Relaxed structures from a DFT study of CH on S's site in free-standing monolayer 1T-HfS2

They can include metastable forms and reference structures, such as a clean host or a free molecule. Learned potentials proposed many of the starting structures, and made any amorphous part.

A slab (CHHf36S71, net moment 1 μB), relaxed in r2SCAN+rVV10:
109
Lattice="21.7999 0 0 -10.8999 18.8793 0 0 0 19" pbc="T T F"
S 1.849 1.031 7.739
S 19.947 1.023 7.719
S 0.004 4.242 7.718
S 5.459 1.052 7.826
S 16.336 1.055 7.831
S 3.645 4.21 7.793
S 7.273 4.198 7.845
S 18.181 4.188 7.827
S 5.465 7.349 7.842
S -1.829 7.352 7.831
S 1.827 7.359 7.816
S 9.085 13.619 7.842
S 12.718 13.628 7.845
S -7.265 16.773 7.826
S 7.258 16.765 7.816
S 10.894 16.764 7.793
S 9.085 1.052 7.856
S 12.717 1.052 7.859
S 10.907 4.194 7.866
S 14.546 4.196 7.862
S 9.094 7.339 7.861
S 12.728 7.336 7.871
S 16.356 7.331 7.863
S -3.636 10.487 7.859
S 0 10.492 7.851
S 3.639 10.492 7.851
S 7.272 10.485 7.858
S 10.908 10.48 7.861
S 14.539 10.483 7.866
S -5.451 13.632 7.856
S -1.818 13.635 7.857
S 1.818 13.635 7.857
S 5.45 13.629 7.851
S -3.634 16.782 7.852
S -0.001 16.783 7.857
S 3.63 16.781 7.851
Hf 3.626 0.005 9.237
Hf 18.18 0.001 9.225
Hf -0.007 0.085 9.207
Hf -1.693 3.076 9.217
Hf 1.738 3.11 9.207
Hf 0.006 6.281 9.223
Hf 3.622 6.272 9.245
Hf 9.096 15.753 9.245
Hf 7.263 0.004 9.287
Hf 10.903 0.001 9.294
Hf 14.543 -0.001 9.289
Hf 9.08 3.147 9.297
Hf 12.731 3.143 9.301
Hf 16.389 3.139 9.281
Hf 5.425 3.156 9.251
Hf -3.607 6.264 9.281
Hf 7.262 6.294 9.286
Hf 10.905 6.291 9.303
Hf 14.548 6.285 9.308
Hf -5.44 9.43 9.301
Hf -1.81 9.433 9.29
Hf 1.822 9.434 9.283
Hf 5.449 9.434 9.29
Hf 9.084 9.439 9.295
Hf 12.721 9.437 9.303
Hf -7.268 12.589 9.297
Hf -3.632 12.584 9.294
Hf 0.003 12.584 9.291
Hf 3.638 12.584 9.294
Hf 7.271 12.59 9.29
Hf 10.897 12.59 9.286
Hf -5.455 15.734 9.287
Hf -1.818 15.734 9.292
Hf 1.821 15.732 9.291
Hf 5.457 15.732 9.283
Hf 12.697 15.75 9.252
C 0.017 2.088 10.181
S 3.576 2.105 10.667
S 7.243 2.105 10.713
S 10.9 2.097 10.732
S 14.556 2.095 10.724
S 18.238 2.089 10.672
S -1.772 5.188 10.671
S 1.802 5.213 10.665
S 5.434 5.237 10.704
S 9.079 5.242 10.731
S 12.726 5.238 10.74
S 16.377 5.229 10.729
S -3.619 8.373 10.725
S 0.007 8.366 10.701
S 3.631 8.372 10.708
S 7.267 8.386 10.729
S 10.903 8.389 10.738
S 14.544 8.387 10.74
S -5.449 11.537 10.732
S -1.815 11.533 10.728
S 1.818 11.531 10.726
S 5.454 11.535 10.728
S 9.088 11.54 10.729
S 12.717 11.542 10.731
S -7.284 14.701 10.713
S -3.64 14.688 10.726
S -0.001 14.685 10.728
S 3.639 14.686 10.725
S 7.282 14.695 10.708
S 10.899 14.701 10.704
S -5.471 17.843 10.705
S -1.823 17.834 10.726
S 1.821 17.831 10.727
S 5.475 17.838 10.701
S -9.117 17.877 10.667
S 9.104 17.858 10.665
H 0.045 2.066 11.282

A slab (CHHf36S71, net moment 1 μB), relaxed in rev-vdW-DF2:
109
Lattice="21.7761 0 0 -10.888 18.8586 0 0 0 19" pbc="T T F"
S 1.846 1.03 7.706
S 19.932 1.03 7.705
S 0 4.225 7.705
S 5.454 1.045 7.773
S 9.075 1.047 7.796
S 12.702 1.046 7.796
S 16.322 1.045 7.773
S 3.623 4.187 7.759
S 7.262 4.192 7.786
S 10.888 4.189 7.797
S 14.515 4.192 7.785
S 18.15 4.189 7.76
S -1.817 7.343 7.773
S 1.817 7.343 7.773
S 5.448 7.336 7.786
S 9.075 7.334 7.795
S 12.703 7.334 7.794
S 16.33 7.335 7.785
S -3.628 10.478 7.795
S 0.001 10.478 7.797
S 3.629 10.478 7.796
S 7.258 10.478 7.798
S 10.889 10.476 7.794
S 14.519 10.478 7.797
S -5.442 13.62 7.796
S -1.814 13.62 7.8
S 1.816 13.62 7.8
S 5.443 13.619 7.796
S 9.074 13.616 7.786
S 12.703 13.617 7.785
S -7.251 16.756 7.772
S -3.628 16.763 7.797
S 0 16.763 7.8
S 3.628 16.762 7.797
S 7.252 16.756 7.773
S 10.888 16.771 7.759
Hf 3.611 0.01 9.201
Hf 7.251 0.005 9.248
Hf 10.889 0.004 9.248
Hf 14.528 0.005 9.248
Hf 18.167 0.012 9.201
Hf 0.002 0.13 9.242
Hf -1.696 3.074 9.24
Hf 1.703 3.076 9.241
Hf 5.404 3.146 9.207
Hf 9.064 3.143 9.246
Hf 12.716 3.142 9.244
Hf 16.376 3.146 9.208
Hf 3.61 6.247 9.206
Hf 18.166 6.247 9.208
Hf -0.001 6.262 9.201
Hf 7.248 6.281 9.236
Hf 10.888 6.284 9.243
Hf 14.527 6.281 9.236
Hf -5.437 9.418 9.244
Hf -1.814 9.417 9.247
Hf 1.816 9.417 9.247
Hf 5.438 9.419 9.245
Hf 9.071 9.431 9.242
Hf 12.705 9.431 9.243
Hf -7.263 12.581 9.245
Hf -3.632 12.569 9.248
Hf 0.001 12.568 9.247
Hf 3.634 12.569 9.249
Hf 7.264 12.583 9.245
Hf 10.887 12.584 9.236
Hf -5.453 15.72 9.247
Hf -1.817 15.717 9.248
Hf 1.819 15.717 9.248
Hf 5.455 15.72 9.247
Hf 12.68 15.749 9.206
Hf 9.098 15.752 9.206
C 0.001 2.095 10.184
S 3.601 2.092 10.663
S 7.242 2.103 10.68
S 10.888 2.098 10.694
S 14.534 2.102 10.681
S 18.176 2.092 10.663
S -1.797 5.215 10.663
S 1.799 5.216 10.663
S 5.431 5.23 10.676
S 9.069 5.24 10.692
S 12.708 5.239 10.692
S 16.347 5.23 10.677
S -3.627 8.364 10.68
S 0.001 8.363 10.678
S 3.628 8.362 10.68
S 7.258 8.376 10.692
S 10.889 8.381 10.693
S 14.52 8.377 10.691
S -5.446 11.523 10.693
S -1.815 11.521 10.695
S 1.816 11.52 10.696
S 5.448 11.522 10.694
S 9.078 11.528 10.692
S 12.7 11.528 10.692
S -7.274 14.679 10.68
S -3.633 14.669 10.696
S 0 14.667 10.696
S 3.634 14.668 10.696
S 7.275 14.678 10.68
S 10.889 14.684 10.676
S -9.085 17.837 10.664
S -5.459 17.82 10.679
S -1.817 17.814 10.696
S 1.818 17.813 10.696
S 5.461 17.819 10.679
S 9.085 17.835 10.664
H 0.016 2.086 11.295

A slab (CHHf36S71, charge -1), relaxed in rev-vdW-DF2:
109
Lattice="21.7761 0 0 -10.888 18.8586 0 0 0 19" pbc="T T F"
S 1.842 1.032 7.706
S 19.934 1.032 7.704
S 0.001 4.223 7.704
S 3.621 4.186 7.742
S 18.156 4.186 7.737
S 10.888 16.771 7.743
S 5.453 1.039 7.762
S 9.074 1.041 7.785
S 12.7 1.041 7.782
S 16.322 1.037 7.757
S 7.264 4.19 7.764
S 10.887 4.186 7.775
S 14.51 4.19 7.759
S -1.811 7.348 7.758
S 1.812 7.347 7.76
S 5.446 7.34 7.764
S 9.073 7.335 7.768
S 12.701 7.335 7.765
S 16.329 7.341 7.759
S -3.625 10.483 7.783
S 0 10.482 7.791
S 3.625 10.482 7.785
S 7.254 10.48 7.779
S 10.887 10.477 7.769
S 14.521 10.481 7.777
S -5.438 13.622 7.786
S -1.814 13.621 7.797
S 1.814 13.621 7.796
S 5.438 13.621 7.786
S 9.069 13.614 7.765
S 12.706 13.615 7.765
S -7.246 16.759 7.763
S -3.626 16.761 7.793
S -0.001 16.761 7.796
S 3.625 16.76 7.791
S 7.246 16.758 7.761
Hf 3.603 0.014 9.196
Hf 7.247 0.007 9.242
Hf 10.888 0.005 9.241
Hf 14.529 0.008 9.238
Hf 18.171 0.015 9.193
Hf 5.395 3.147 9.18
Hf 9.06 3.141 9.226
Hf 12.714 3.141 9.223
Hf 16.378 3.148 9.174
Hf 3.611 6.244 9.18
Hf 18.166 6.243 9.174
Hf 0 6.259 9.192
Hf 7.248 6.28 9.21
Hf 10.888 6.282 9.214
Hf 14.528 6.28 9.204
Hf -5.437 9.42 9.224
Hf -1.816 9.416 9.239
Hf 1.816 9.416 9.24
Hf 5.437 9.42 9.228
Hf 9.07 9.431 9.217
Hf 12.706 9.432 9.215
Hf -7.264 12.585 9.228
Hf -3.634 12.57 9.242
Hf 0 12.567 9.245
Hf 3.633 12.57 9.242
Hf 7.264 12.585 9.229
Hf 10.887 12.585 9.211
Hf -5.457 15.722 9.243
Hf -1.819 15.718 9.246
Hf 1.819 15.718 9.245
Hf 5.456 15.722 9.241
Hf 9.101 15.755 9.181
Hf 12.674 15.754 9.182
Hf 0 0.145 9.252
Hf -1.693 3.074 9.251
Hf 1.691 3.074 9.253
C -0.001 2.096 10.185
S 16.344 5.232 10.646
S 3.612 2.094 10.656
S 7.242 2.109 10.663
S 10.889 2.104 10.677
S 14.535 2.109 10.659
S 18.162 2.095 10.651
S -1.807 5.226 10.652
S 1.804 5.226 10.655
S 5.432 5.232 10.652
S 9.069 5.243 10.667
S 12.708 5.243 10.664
S -3.633 8.36 10.659
S -0.001 8.365 10.67
S 3.632 8.361 10.663
S 7.261 8.375 10.669
S 10.888 8.381 10.665
S 14.516 8.374 10.665
S -5.451 11.52 10.679
S -1.817 11.519 10.689
S 1.817 11.52 10.69
S 5.45 11.521 10.68
S 9.08 11.526 10.669
S 12.696 11.525 10.669
S -7.279 14.675 10.665
S -3.634 14.667 10.691
S 0 14.668 10.693
S 3.635 14.668 10.69
S 7.278 14.676 10.664
S 10.888 14.681 10.654
S -9.081 17.827 10.656
S -5.458 17.819 10.673
S -1.817 17.816 10.69
S 1.818 17.816 10.689
S 5.458 17.82 10.669
S 9.079 17.826 10.654
H -0.002 2.098 11.296
